Relaxed structures: R-3m B(10-11) on F-43m AlSb(111)B

3 cells of B(10-11) on 4 of AlSb(111)B, with [1-321] along [10-1]; the film is strained by +2.8% and −1.0% in the plane and −0.1% along its normal. The learned potential PET-MAD placed the film on the substrate, for up to three pairs of terminations. DFT then relaxed up to 6 Å on each side of the interface, with the rest of the substrate held and the rest of the film rigid, and the same atoms of each slab alone.

The interface (Al28B144Sb28), relaxed in r2SCAN+rVV10:
200
Lattice="8.7189 0 0 4.3594 7.5508 0 0 0 51.84" pbc="T T F"
Sb 4.366 0.295 6.706
Al 8.725 2.696 6.748
Sb 2.45 3.615 6.705
Sb 6.287 3.62 6.707
Al 6.704 6.192 6.746
Al 10.739 6.187 6.753
Sb 4.363 7.543 6.839
Al 4.37 0.004 9.393
Al 2.187 3.78 9.391
Al 6.548 3.781 9.391
Al 0.009 0.005 9.547
Sb 8.728 5.04 10.333
Sb 2.207 1.273 10.356
Sb 6.532 1.274 10.355
Sb 4.367 5.019 10.355
Al 2.18 1.258 13.01
Al 6.539 1.258 13.01
Al 4.359 5.034 13.01
Al 8.719 5.034 13.01
Sb 4.359 2.517 13.9
Sb 8.719 2.517 13.9
Sb 6.539 6.292 13.9
Sb 10.899 6.292 13.9
Al 4.359 2.517 16.57
Al 8.719 2.517 16.57
Al 6.539 6.292 16.57
Al 10.899 6.292 16.57
Sb 0 0 17.459
Sb 4.359 0 17.459
Sb 2.18 3.775 17.459
Sb 6.539 3.775 17.459
Al 0 0 20.129
Al 4.359 0 20.129
Al 2.18 3.775 20.129
Al 6.539 3.775 20.129
Sb 2.18 1.258 21.019
Sb 6.539 1.258 21.019
Sb 4.359 5.034 21.019
Sb 8.719 5.034 21.019
Al 2.18 1.258 23.689
Al 6.539 1.258 23.689
Al 4.359 5.034 23.689
Al 8.719 5.034 23.689
Sb 6.527 6.305 24.442
Sb 4.365 2.522 24.534
Sb 8.752 2.501 24.657
Sb 10.864 6.297 24.671
Al 6.199 5.981 27.009
Sb 5.995 3.326 27.108
Al 8.554 2.254 27.39
Al 10.548 6.379 27.367
Sb 4.228 7.223 28.224
Sb 8.112 7.26 28.293
Al 3.94 2.331 28.543
Sb 10.234 4.101 28.764
Al 6.467 2.795 29.748
B 8.027 6.455 30.431
B 8.661 0.002 30.491
B 7.838 1.488 30.554
B 4.373 2.449 30.583
B 3.396 3.849 30.556
B 8.899 4.954 30.551
B 7.071 4.928 31.005
B 0.923 1.471 31.081
B 5.206 3.985 31.108
B 9.729 6.504 31.125
B 11.289 7.471 31.114
B 2.551 2.358 31.169
B 6.835 6.52 31.808
B 3.938 4.92 31.895
B 3.878 6.575 31.928
B 5.42 7.424 31.882
B 8.386 7.401 31.898
B 3.912 1.502 32.01
B 6.816 1.501 31.975
B 5.412 2.415 32.017
B 8.373 2.377 31.967
B 2.428 3.974 31.977
B 8.295 4.036 31.971
B 9.797 4.918 32.035
B 7.047 5.013 32.786
B 0.829 1.39 32.852
B 2.707 2.471 32.915
B 5.188 3.979 32.856
B 9.535 6.447 32.884
B 11.415 7.535 32.877
B 7.792 6.551 33.305
B 7.837 1.516 33.373
B 3.478 4.052 33.354
B 8.696 5.002 33.442
B 4.367 7.502 33.416
B 4.37 2.498 33.461
B 2.015 1.51 34.461
B 6.373 4.027 34.465
B 10.727 6.55 34.461
B 7.266 2.485 34.578
B 2.901 5.009 34.575
B 7.253 7.511 34.559
B 1.164 0.052 35.062
B 3.702 1.516 35.063
B 5.524 2.569 35.062
B 8.062 4.033 35.063
B 9.883 5.086 35.062
B 12.421 6.55 35.063
B 0.937 1.603 35.909
B 2.467 2.482 35.907
B 5.296 4.12 35.909
B 6.827 4.999 35.907
B 9.656 6.637 35.909
B 11.186 7.516 35.907
B 6.737 1.623 35.99
B 8.266 2.505 35.99
B 11.097 4.14 35.99
B 3.906 5.022 35.99
B 6.737 6.657 35.99
B 8.266 7.539 35.99
B 1.144 0.073 36.834
B 3.681 1.54 36.835
B 5.503 2.59 36.834
B 8.04 4.057 36.835
B 9.863 5.107 36.834
B 12.4 6.574 36.835
B 1.944 1.62 37.331
B 6.303 4.137 37.331
B 10.663 6.654 37.331
B 2.838 0.084 37.437
B 7.198 2.601 37.437
B 11.557 5.118 37.437
B 4.86 1.601 38.472
B 9.219 4.117 38.472
B 4.86 6.634 38.472
B 5.754 0.06 38.575
B 10.114 2.577 38.575
B 5.754 5.094 38.575
B 4.018 0.143 39.072
B 6.556 1.608 39.074
B 8.377 2.66 39.072
B 10.915 4.125 39.074
B 4.018 5.177 39.072
B 6.556 6.641 39.074
B 0.962 0.057 39.917
B 3.79 1.694 39.919
B 5.321 2.574 39.917
B 8.15 4.211 39.919
B 9.68 5.091 39.917
B 12.509 6.728 39.919
B 6.76 0.08 40
B 9.591 1.715 40
B 2.4 2.597 40
B 5.232 4.231 40
B 6.76 5.114 40
B 9.591 6.748 40
B 3.997 0.164 40.843
B 6.534 1.631 40.845
B 8.357 2.681 40.843
B 10.894 4.148 40.845
B 3.997 5.198 40.843
B 6.535 6.665 40.845
B 4.792 1.719 41.323
B 9.151 4.236 41.323
B 4.792 6.753 41.323
B 5.693 0.162 41.434
B 10.052 2.679 41.434
B 5.693 5.196 41.434
B 7.685 1.736 42.431
B 3.326 4.252 42.431
B 7.685 6.769 42.431
B 8.576 0.193 42.535
B 4.217 2.71 42.535
B 8.576 5.226 42.535
B 6.853 0.27 43.008
B 9.37 1.723 43.011
B 2.494 2.787 43.008
B 5.01 4.24 43.011
B 6.853 5.304 43.008
B 9.37 6.757 43.011
B 0.884 0.218 43.948
B 3.787 0.191 43.873
B 3.682 1.83 43.947
B 6.61 1.823 43.875
B 5.244 2.735 43.948
B 8.146 2.708 43.873
B 8.041 4.347 43.947
B 10.97 4.34 43.875
B 3.787 5.225 43.873
B 9.603 5.252 43.948
B 6.61 6.856 43.875
B 12.401 6.864 43.947
B 6.716 0.241 44.79
B 9.461 1.826 44.794
B 2.357 2.758 44.79
B 5.102 4.343 44.794
B 6.716 5.275 44.79
B 9.461 6.86 44.794
B 8.488 0.342 45.236
B 7.696 1.718 45.185
B 4.129 2.859 45.236
B 3.336 4.235 45.185
B 8.488 5.376 45.236
B 7.696 6.752 45.185

The strained slab of R-3m B(10-11) alone (B144), relaxed in r2SCAN+rVV10:
144
Lattice="8.7189 0 0 4.3594 7.5508 0 0 0 28" pbc="T T F"
B 7.846 1.34 6.693
B 4.276 2.49 6.733
B 3.487 3.857 6.693
B 8.636 5.007 6.733
B 7.846 6.374 6.694
B 12.995 7.524 6.733
B 0.881 1.432 7.132
B 2.531 2.384 7.133
B 5.24 3.949 7.132
B 6.89 4.901 7.133
B 9.6 6.466 7.133
B 11.25 7.418 7.132
B 3.829 1.497 8.04
B 6.734 1.464 7.983
B 5.36 2.382 8.04
B 8.294 2.365 7.984
B 2.375 3.981 7.983
B 8.188 4.014 8.04
B 3.935 4.882 7.984
B 9.719 4.899 8.041
B 3.829 6.531 8.04
B 6.734 6.498 7.984
B 5.36 7.416 8.04
B 8.294 7.399 7.984
B 9.485 1.408 8.923
B 2.61 2.471 8.923
B 5.126 3.925 8.923
B 6.969 4.988 8.923
B 9.485 6.442 8.924
B 11.328 7.505 8.923
B 7.756 1.496 9.396
B 3.397 4.013 9.396
B 7.756 6.529 9.396
B 4.288 2.471 9.499
B 8.647 4.987 9.499
B 13.007 7.504 9.499
B 1.942 1.502 10.513
B 6.301 4.019 10.513
B 10.661 6.536 10.513
B 7.192 2.474 10.62
B 11.551 4.991 10.62
B 7.192 7.508 10.62
B 1.093 0.044 11.108
B 3.631 1.508 11.11
B 5.453 2.561 11.108
B 7.991 4.025 11.11
B 9.812 5.078 11.108
B 12.35 6.542 11.11
B 6.667 1.615 12.037
B 9.585 1.595 11.955
B 2.397 2.474 11.953
B 8.195 2.497 12.037
B 5.225 4.112 11.955
B 11.026 4.132 12.037
B 3.835 5.014 12.037
B 6.756 4.991 11.953
B 6.667 6.649 12.037
B 9.585 6.628 11.955
B 8.195 7.531 12.037
B 11.115 7.508 11.953
B 1.073 0.065 12.88
B 3.61 1.532 12.881
B 5.432 2.582 12.88
B 7.97 4.049 12.881
B 9.792 5.099 12.88
B 12.329 6.566 12.881
B 1.873 1.612 13.378
B 6.233 4.129 13.378
B 10.592 6.646 13.378
B 2.767 0.076 13.484
B 7.127 2.592 13.484
B 11.486 5.109 13.484
B 4.789 1.593 14.518
B 9.149 4.109 14.518
B 4.789 6.626 14.518
B 5.684 0.052 14.621
B 10.043 2.569 14.621
B 5.684 5.086 14.621
B 3.947 0.135 15.118
B 6.485 1.6 15.12
B 8.306 2.652 15.118
B 10.845 4.116 15.12
B 3.947 5.169 15.118
B 6.485 6.633 15.12
B 0.891 0.049 15.963
B 6.689 0.072 16.047
B 3.72 1.686 15.966
B 9.52 1.706 16.047
B 2.329 2.588 16.047
B 5.25 2.566 15.963
B 5.161 4.223 16.047
B 8.079 4.203 15.966
B 6.689 5.105 16.047
B 9.61 5.082 15.963
B 9.52 6.74 16.047
B 12.439 6.72 15.966
B 3.926 0.156 16.89
B 6.464 1.623 16.891
B 8.286 2.673 16.89
B 10.823 4.14 16.891
B 3.926 5.19 16.89
B 6.464 6.657 16.891
B 4.721 1.711 17.369
B 9.081 4.228 17.369
B 4.721 6.745 17.369
B 5.622 0.154 17.481
B 9.982 2.671 17.481
B 5.622 5.188 17.481
B 7.614 1.727 18.478
B 3.255 4.244 18.478
B 7.614 6.761 18.478
B 8.505 0.185 18.581
B 4.146 2.701 18.581
B 8.505 5.218 18.581
B 6.783 0.262 19.055
B 9.299 1.715 19.058
B 2.423 2.779 19.055
B 4.939 4.231 19.058
B 6.783 5.296 19.055
B 9.299 6.748 19.058
B 3.716 0.183 19.919
B 6.54 1.815 19.921
B 8.075 2.7 19.919
B 10.899 4.332 19.921
B 3.716 5.217 19.919
B 6.54 6.848 19.921
B 0.814 0.209 19.994
B 3.611 1.822 19.993
B 5.173 2.726 19.994
B 7.97 4.339 19.993
B 9.533 5.243 19.994
B 12.33 6.856 19.993
B 6.645 0.233 20.837
B 9.39 1.818 20.84
B 2.286 2.75 20.837
B 5.031 4.335 20.84
B 6.645 5.266 20.837
B 9.39 6.852 20.84
B 7.625 1.71 21.231
B 3.266 4.227 21.231
B 7.625 6.744 21.231
B 8.417 0.334 21.283
B 4.058 2.851 21.283
B 8.417 5.368 21.283

The interface (Al28B144Sb28), relaxed in r2SCAN+rVV10:
200
Lattice="8.7189 0 0 4.3594 7.5508 0 0 0 53.76" pbc="T T F"
Sb 10.894 6.284 6.973
Al 10.907 4.047 8.675
Al 8.963 7.416 8.671
Al 12.833 7.406 8.66
Sb 2.177 1.253 9.195
Al 6.552 3.776 9.6
Sb 6.549 1.225 9.895
Sb 4.342 5.051 9.896
Sb 8.759 5.056 9.895
Al 2.178 1.259 12.16
Al 6.54 1.268 12.532
Al 4.369 5.029 12.532
Al 8.71 5.028 12.533
Sb 4.359 2.517 13.312
Sb 8.719 2.517 13.312
Sb 6.539 6.292 13.312
Sb 10.899 6.292 13.312
Al 4.359 2.517 15.981
Al 8.719 2.517 15.981
Al 6.539 6.292 15.981
Al 10.899 6.292 15.981
Sb 0 0 16.871
Sb 4.359 0 16.871
Sb 2.18 3.775 16.871
Sb 6.539 3.775 16.871
Al 0 0 19.541
Al 4.359 0 19.541
Al 2.18 3.775 19.541
Al 6.539 3.775 19.541
Sb 2.18 1.258 20.43
Sb 6.539 1.258 20.43
Sb 4.359 5.034 20.43
Sb 8.719 5.034 20.43
Al 2.18 1.258 23.1
Al 6.539 1.258 23.1
Al 4.359 5.034 23.1
Al 8.719 5.034 23.1
Sb 4.359 2.517 23.99
Sb 8.719 2.517 23.99
Sb 6.539 6.292 23.99
Sb 10.899 6.292 23.99
Al 8.723 2.475 26.617
Al 6.519 6.319 26.617
Al 4.338 2.498 26.663
Al 10.887 6.282 26.754
Sb 0.039 0.014 27.541
Sb 6.556 3.788 27.492
Sb 4.282 0.014 27.611
Sb 2.152 3.689 27.587
Al 6.629 3.807 30.157
Al 3.819 0.085 30.299
Al 0.55 0.281 30.288
Al 2.021 3.242 30.262
Sb 6.614 1.141 30.553
Sb 4.281 5.118 30.573
Sb 8.934 5.13 30.793
B 1.97 2.139 32.136
B 2.841 0.617 32.179
B 6.8 2.912 32.28
B 5.906 4.419 32.251
B 11.759 5.784 32.347
B 10.902 7.3 32.32
B 7.662 4.434 32.58
B 1.054 0.603 32.702
B 10.057 5.813 32.667
B 3.675 2.108 32.831
B 5.184 2.976 32.976
B 12.536 7.229 32.999
B 9.558 2.188 33.523
B 6.642 5.517 33.522
B 8.1 3.029 33.567
B 2.376 3.061 33.599
B 11.068 4.739 33.645
B 6.66 7.2 33.586
B 9.632 7.239 33.598
B 3.819 0.532 33.664
B 6.816 0.551 33.806
B 6.59 2.165 33.821
B 5.126 4.611 33.776
B 3.843 5.618 33.848
B 7.939 4.621 34.386
B 9.761 5.669 34.441
B 1.079 0.65 34.482
B 3.513 2.046 34.583
B 5.428 3.148 34.702
B 12.316 7.134 34.723
B 1.798 2.188 35.008
B 6.259 4.725 35.05
B 2.716 0.591 35.116
B 7.156 3.193 35.136
B 10.531 7.184 35.093
B 11.41 5.648 35.181
B 4.742 2.177 36.177
B 9.118 4.673 36.181
B 4.742 7.202 36.193
B 5.619 0.618 36.298
B 9.99 3.132 36.275
B 5.661 5.67 36.287
B 3.899 0.708 36.777
B 6.438 2.172 36.779
B 8.259 3.224 36.777
B 10.797 4.689 36.779
B 3.899 5.741 36.777
B 6.438 7.206 36.779
B 0.843 0.621 37.622
B 3.672 2.258 37.625
B 5.202 3.138 37.622
B 8.031 4.775 37.625
B 9.562 5.655 37.622
B 12.391 7.292 37.625
B 6.641 0.644 37.706
B 9.473 2.279 37.706
B 2.282 3.161 37.706
B 5.113 4.796 37.706
B 6.641 5.678 37.706
B 9.473 7.313 37.706
B 3.879 0.729 38.549
B 8.238 3.246 38.549
B 3.879 5.763 38.549
B 6.416 2.195 38.55
B 10.775 4.712 38.55
B 6.416 7.229 38.55
B 4.679 2.275 39.047
B 9.039 4.792 39.047
B 4.679 7.309 39.047
B 5.573 0.739 39.153
B 9.933 3.256 39.153
B 5.573 5.773 39.153
B 7.595 2.256 40.188
B 3.236 4.773 40.188
B 7.595 7.29 40.188
B 8.49 0.716 40.291
B 4.13 3.233 40.291
B 8.49 5.75 40.291
B 6.753 0.799 40.787
B 9.291 2.263 40.789
B 2.394 3.316 40.787
B 4.932 4.78 40.789
B 6.753 5.833 40.787
B 9.291 7.297 40.789
B 3.697 0.712 41.632
B 6.526 2.349 41.635
B 8.056 3.229 41.632
B 10.885 4.866 41.635
B 3.697 5.746 41.632
B 6.526 7.383 41.635
B 0.776 0.735 41.716
B 3.607 2.37 41.716
B 5.136 3.252 41.716
B 7.967 4.887 41.716
B 9.495 5.769 41.716
B 12.326 7.404 41.716
B 6.732 0.82 42.559
B 9.27 2.286 42.56
B 2.373 3.337 42.559
B 4.91 4.803 42.56
B 6.732 5.854 42.559
B 9.27 7.32 42.56
B 7.527 2.374 43.038
B 3.168 4.891 43.038
B 7.527 7.408 43.038
B 8.428 0.817 43.15
B 4.069 3.334 43.15
B 8.428 5.851 43.15
B 1.702 2.391 44.147
B 6.061 4.908 44.147
B 10.421 7.425 44.147
B 2.592 0.848 44.25
B 6.952 3.365 44.25
B 11.311 5.882 44.25
B 0.87 0.926 44.724
B 3.386 2.378 44.727
B 5.229 3.442 44.724
B 7.745 4.895 44.727
B 9.589 5.959 44.724
B 12.105 7.412 44.727
B 6.522 0.847 45.588
B 9.345 2.478 45.59
B 2.163 3.364 45.588
B 4.986 4.995 45.59
B 6.522 5.88 45.588
B 9.345 7.512 45.59
B 3.62 0.873 45.663
B 6.417 2.486 45.663
B 7.979 3.39 45.663
B 10.777 5.003 45.663
B 3.62 5.907 45.663
B 6.417 7.52 45.663
B 0.733 0.896 46.506
B 3.477 2.481 46.509
B 5.092 3.413 46.506
B 7.837 4.998 46.509
B 9.451 5.93 46.506
B 12.196 7.515 46.509
B 1.712 2.374 46.9
B 6.072 4.891 46.9
B 10.431 7.408 46.9
B 2.505 0.998 46.952
B 6.864 3.515 46.952
B 11.223 6.032 46.952
